Computed properties of Na2SiSe3 (P21/c)

This crystal was built from Ag2SiSe3 (P21/c; itself a constructed crystal) by replacing Ag by Na.

The geometry is from HSE06 (VASP, 500 eV cutoff) under symmetry constraints. Values from r2SCAN (VASP), the machine-learned potential MACE-MPA-0 and PBEsol (VASP) follow a separate relaxation.

Computing times, on virtual CPUs of a shared Intel Xeon server
Method | k-points | One run
HSE06 (VASP) | 2×2×1 | 6.3 min on 8 CPUs
PBEsol (VASP) | 4×3×2 | 3.9 min on 4 CPUs
r2SCAN (VASP) | 4×3×2 | 4.9 min on 12 CPUs
HSEsol (VASP) | 2×2×1 | 3.3 min on 12 CPUs
MACE-MPA-0 | n/a | under 1 s on 1 CPU
One run is the wall time to compute the 24-atom cell from scratch, at fixed geometry with those k-points, plus any analysis of its bands, orbitals and charges, which differs between methods. Semilocal runs correct the energies, forces and stresses of HSE06 (VASP) for a coarse k-mesh, and a single run's time leaves them out.

An atom moved by 0.9 Å as the cell relaxed, so its bonds may not be those that it was built with. The cell's proportions changed by 26% as it relaxed. The HSE06 k-mesh is coarse, which can put its gap about 0.1 eV off.

Property | HSE06 | r2SCAN | MACE-MPA-0 | PBEsol
Band gap (eV) | 3.01 | 2.35 | n/a | 1.87
Formation energy (eV/atom) | −0.964 | −1.010 | −0.869 | −0.830
Volume per atom (Å³) | 26.69 | 26.15 | 26.52 | 25.64
Bulk modulus (GPa) | n/a | n/a | 19 | n/a
Harmonic-mean electron mass (m_e) | n/a | 0.789 | n/a | 0.716
Harmonic-mean hole mass (m_e) | n/a | 2.51 | n/a | 1.78

In HSE06 the gap is nearly direct; the valence edge is mainly Se p.

At 0 K, MACE-MPA-0 finds no imaginary vibration in a supercell of 48 atoms.

Monoclinic, P21/c (No. 14), with a = 6.424 Å, b = 7.825 Å, c = 14.225 Å, β = 116.4°
Si 4e (0.398, 0.837, 0.0299)
Se 4e (0.560, 0.268, 0.3116), 4e (0.251, 0.388, 0.4767), 4e (0.820, 0.351, 0.0927)
Na 4e (0.289, 0.432, 0.0999), 4e (0.137, 0.048, 0.2140)

Si has 4 Se at 2.22 to 2.33 Å.